Relaxed structures: P63/mmc GaSe(0001) on P-3m1 HfS2(0001)

1 cell of GaSe(0001) on 1 of HfS2(0001), with [2-1-10] along [11-20]; the film is strained by −3.4% and −3.4% in the plane and +1.9% along its normal. The learned potential PET-MAD placed the film on the substrate, for up to three pairs of terminations. DFT then relaxed up to 6 Å on each side of the interface, with the rest of the substrate held and the rest of the film rigid, and the same atoms of each slab alone.

The strained slab of P63/mmc GaSe(0001) alone (6 Ga and 6 Se atoms), relaxed in r2SCAN+rVV10:
12
Lattice="3.6298 0 0 -1.8149 3.1435 0 0 0 34.56" pbc="T T F"
Se 1.832 1.124 6.671
Ga 0.016 0.077 7.89
Ga 0.02 0.073 10.323
Se 1.835 1.121 11.539
Se 0.016 0.074 14.861
Ga 1.832 1.121 16.072
Ga 1.834 1.12 18.494
Se 0.018 0.073 19.706
Se 1.836 1.119 23.021
Ga 0.022 0.071 24.237
Ga 0.018 0.073 26.671
Se 1.834 1.122 27.889
